Relaxed structures from a DFT study of the gas-phase ligand exchange MoCl4 + AlH3 → MoHCl3 + AlH2Cl

They can include metastable forms and fragments. Learned potentials proposed many of the starting structures.

A free molecule (4 Cl and 1 Mo atoms, triplet), relaxed in ωB97X-D3(BJ):
5
pbc="F F F"
Mo -0.001 0 0.001
Cl 2.178 0.184 -0.398
Cl -0.314 -1.076 1.92
Cl -0.962 -1.136 -1.649
Cl -0.902 2.029 0.127

A free molecule (4 Cl and 1 Mo atoms, singlet), relaxed in ωB97X-D3(BJ):
5
pbc="F F F"
Mo 0 0 0
Cl -0.962 0.959 -1.756
Cl 0.161 1.508 1.621
Cl -1.215 -1.724 0.693
Cl 2.016 -0.742 -0.558

A free molecule (3 Cl, 1 H and 1 Mo atoms, triplet), relaxed in ωB97X-D3(BJ):
5
pbc="F F F"
Mo -0.097 -0.054 -0.047
Cl -1.279 1.764 -0.536
Cl -0.731 -1.252 1.714
Cl 0.876 -1.131 -1.73
H 1.232 0.673 0.599

A free molecule (3 Cl, 1 H and 1 Mo atoms, singlet), relaxed in ωB97X-D3(BJ):
5
pbc="F F F"
Mo -0.027 -0.075 0.08
Cl -0.141 1.292 1.825
Cl 1.767 -1.374 -0.056
Cl -1.93 -0.862 -0.753
H 0.331 1.02 -1.096

The products' complex (1 Al, 4 Cl, 3 H and 1 Mo atoms, triplet), relaxed in ωB97X-D3(BJ):
9
pbc="F F F"
Mo -1.134 -0.334 0.288
Cl -1.439 1.004 2.04
Cl -2.671 -1.973 0.104
Cl 0.653 -1.713 -0.566
Cl 2.492 0.44 1.501
Al 1.575 0.338 -0.381
H 0.013 0.973 -0.246
H 2.242 0.81 -1.714
H -1.731 0.455 -1.025

An intermediate (1 Al, 4 Cl, 3 H and 1 Mo atoms, triplet), relaxed in ωB97X-D3(BJ):
9
pbc="F F F"
Mo 0.987 -0.691 -0.07
Cl 2.568 0.528 -1.061
Cl 1.286 -1.612 1.936
Cl 0.978 -2.516 -1.374
Cl 0.415 1.451 1.216
Al -1.429 1.004 0.104
H -2.545 0.366 1.01
H -0.648 -0.45 -0.601
H -1.613 1.921 -1.16
